Relaxed structures from a DFT study of Cu on Si's site in Si (Fd-3m)

They can include metastable forms, forms that only their symmetry keeps from distorting, and reference structures, such as a clean host or a free molecule. Many lattices were held, and may come from another functional. Learned potentials proposed many of the starting structures, and made any amorphous part.

A supercell with the defect (1 Cu and 215 Si atoms, charge -2, net moment 1 μB), relaxed in HSE06:
216
Lattice="16.3327 0 0 0 0 16.3327 0 -16.3327 0" pbc="T T T"
Si 0.68 -15.655 0.675
Si 6.134 -15.652 0.686
Si 11.574 -15.654 0.672
Si 3.402 -12.928 0.681
Si 8.851 -12.931 0.677
Si 14.293 -12.934 0.672
Si 0.68 -10.206 0.678
Si 6.125 -10.209 0.68
Si 11.571 -10.211 0.676
Si 3.4 -7.484 0.682
Si 8.848 -7.486 0.68
Si 14.292 -7.496 0.681
Si 0.68 -4.765 0.679
Si 6.121 -4.763 0.682
Si 11.57 -4.766 0.681
Si 3.401 -2.043 0.679
Si 8.841 -2.042 0.686
Si 14.293 -2.042 0.674
Si 4.765 -14.29 2.041
Si 10.213 -14.293 2.036
Si 15.653 -14.292 2.039
Si 2.042 -11.565 2.041
Si 7.487 -11.571 2.04
Si 12.933 -11.571 2.037
Si 4.762 -8.846 2.043
Si 10.21 -8.849 2.04
Si 15.653 -8.846 2.044
Si 2.039 -6.123 2.046
Si 7.485 -6.124 2.043
Si 12.93 -6.13 2.04
Si 4.759 -3.402 2.046
Si 10.207 -3.405 2.042
Si 15.652 -3.403 2.04
Si 2.04 -0.68 2.041
Si 7.483 -0.682 2.045
Si 12.933 -0.682 2.039
Si 3.403 -15.65 3.402
Si 8.842 -15.652 3.394
Si 14.292 -15.653 3.403
Si 0.68 -12.927 3.401
Si 6.124 -12.929 3.404
Si 11.572 -12.931 3.399
Si 3.4 -10.204 3.407
Si 8.848 -10.209 3.403
Si 14.292 -10.204 3.398
Si 0.678 -7.482 3.41
Si 6.122 -7.484 3.405
Si 11.569 -7.487 3.405
Si 3.396 -4.76 3.41
Si 8.845 -4.763 3.406
Si 14.29 -4.766 3.401
Si 0.677 -2.039 3.405
Si 6.123 -2.04 3.405
Si 11.568 -2.043 3.4
Si 10.194 -0.68 4.748
Si 2.038 -14.292 4.763
Si 7.487 -14.29 4.763
Si 12.929 -14.29 4.764
Si 4.76 -11.568 4.768
Si 10.211 -11.57 4.763
Si 15.649 -11.562 4.756
Si 2.038 -8.844 4.773
Si 7.485 -8.846 4.765
Si 12.932 -8.847 4.767
Si 4.759 -6.122 4.769
Si 10.209 -6.123 4.767
Si 15.653 -6.115 4.774
Si 2.036 -3.396 4.775
Si 7.482 -3.402 4.769
Si 12.933 -3.401 4.763
Si 4.765 -0.679 4.763
Si 15.651 -0.679 4.771
Si 6.126 -15.65 6.126
Si 11.548 -15.658 6.103
Si 0.678 -15.642 6.13
Si 3.4 -12.932 6.128
Si 8.848 -12.929 6.127
Si 14.301 -12.925 6.115
Si 0.68 -10.213 6.131
Si 6.121 -10.204 6.128
Si 11.572 -10.211 6.129
Si 3.394 -7.475 6.134
Si 8.845 -7.485 6.127
Si 14.29 -7.482 6.131
Si 6.117 -4.76 6.132
Si 11.571 -4.761 6.128
Si 0.662 -4.737 6.147
Si 3.399 -2.027 6.128
Si 8.848 -2.043 6.126
Si 14.279 -2.036 6.131
Si 4.764 -14.293 7.491
Si 10.211 -14.291 7.483
Si 15.615 -14.307 7.484
Si 2.029 -11.587 7.499
Si 7.486 -11.566 7.486
Si 12.932 -11.579 7.485
Si 4.755 -8.844 7.489
Si 10.212 -8.845 7.487
Si 15.652 -8.848 7.491
Si 2.032 -6.106 7.495
Si 7.481 -6.123 7.488
Si 12.94 -6.111 7.497
Si 4.752 -3.396 7.491
Si 10.215 -3.397 7.494
Si 15.661 -3.346 7.526
Si 2.034 -0.679 7.493
Si 7.486 -0.681 7.488
Si 12.912 -0.654 7.465
Si 14.347 -15.751 8.818
Si 8.853 -15.655 8.848
Si 6.127 -12.928 8.847
Si 3.397 -10.213 8.848
Si 8.85 -10.207 8.848
Si 14.295 -10.218 8.85
Si 11.573 -7.483 8.848
Si 8.848 -4.765 8.847
Si 11.59 -2.043 8.849
Si 3.395 -15.642 8.851
Si 0.677 -12.97 8.852
Si 11.586 -12.952 8.856
Si 0.675 -7.478 8.853
Si 6.117 -7.482 8.85
Si 3.378 -4.735 8.866
Si 14.285 -4.73 8.861
Si 6.122 -2.039 8.851
Si 0.626 -1.916 8.894
Si 12.977 -14.353 10.158
Si 2.044 -14.306 10.248
Si 7.489 -14.293 10.207
Si 4.772 -11.561 10.212
Si 10.216 -11.577 10.201
Si 15.655 -11.592 10.205
Si 2.037 -8.847 10.208
Si 7.484 -8.846 10.207
Si 12.936 -8.849 10.207
Si 4.752 -6.114 10.207
Si 10.2 -6.135 10.213
Si 15.65 -6.105 10.21
Si 7.487 -3.402 10.208
Si 1.996 -3.342 10.197
Si 4.756 -0.679 10.21
Si 10.221 -0.684 10.205
Si 12.932 -3.389 10.256
Cu 15.605 -0.639 10.26
Si 0.708 -15.745 11.518
Si 14.323 -2.009 11.536
Si 6.124 -15.652 11.569
Si 11.603 -15.669 11.561
Si 14.309 -12.984 11.553
Si 3.413 -12.924 11.559
Si 8.856 -12.935 11.567
Si 0.678 -10.218 11.566
Si 6.13 -10.204 11.569
Si 11.58 -10.221 11.566
Si 3.396 -7.481 11.57
Si 8.846 -7.496 11.569
Si 14.293 -7.48 11.567
Si 6.125 -4.765 11.57
Si 11.559 -4.772 11.56
Si 0.665 -4.729 11.574
Si 3.394 -2.034 11.58
Si 8.853 -2.042 11.567
Si 4.764 -14.289 12.932
Si 10.226 -14.306 12.914
Si 15.704 -14.349 12.888
Si 2.043 -11.578 12.929
Si 7.491 -11.571 12.927
Si 12.951 -11.599 12.91
Si 10.216 -8.855 12.926
Si 4.761 -8.846 12.928
Si 15.653 -8.849 12.925
Si 2.03 -6.11 12.92
Si 7.487 -6.129 12.93
Si 12.93 -6.119 12.93
Si 4.762 -3.4 12.926
Si 10.211 -3.406 12.932
Si 15.604 -3.388 12.928
Si 2.062 -0.651 12.949
Si 7.489 -0.682 12.928
Si 12.938 -0.731 12.923
Si 3.425 -15.657 14.313
Si 8.855 -15.654 14.286
Si 14.299 -15.668 14.258
Si 0.672 -12.948 14.277
Si 6.129 -12.931 14.288
Si 11.578 -12.94 14.282
Si 3.399 -10.21 14.288
Si 8.852 -10.211 14.289
Si 14.294 -10.221 14.28
Si 0.679 -7.482 14.287
Si 6.123 -7.487 14.291
Si 11.574 -7.489 14.286
Si 3.399 -4.761 14.289
Si 8.847 -4.765 14.29
Si 14.3 -4.771 14.301
Si 0.679 -2.042 14.27
Si 6.127 -2.043 14.291
Si 11.561 -2.037 14.299
Si 7.492 -14.293 15.648
Si 12.946 -14.306 15.634
Si 4.765 -11.569 15.65
Si 10.215 -11.575 15.645
Si 15.66 -11.575 15.646
Si 12.934 -8.855 15.644
Si 2.041 -8.844 15.649
Si 10.211 -6.128 15.65
Si 2.033 -3.396 15.645
Si 12.928 -3.406 15.65
Si 15.655 -0.683 15.64
Si 2.045 -14.29 15.65
Si 7.487 -8.849 15.651
Si 4.76 -6.123 15.651
Si 15.648 -6.134 15.66
Si 7.485 -3.405 15.653
Si 4.779 -0.68 15.666
Si 10.201 -0.687 15.66
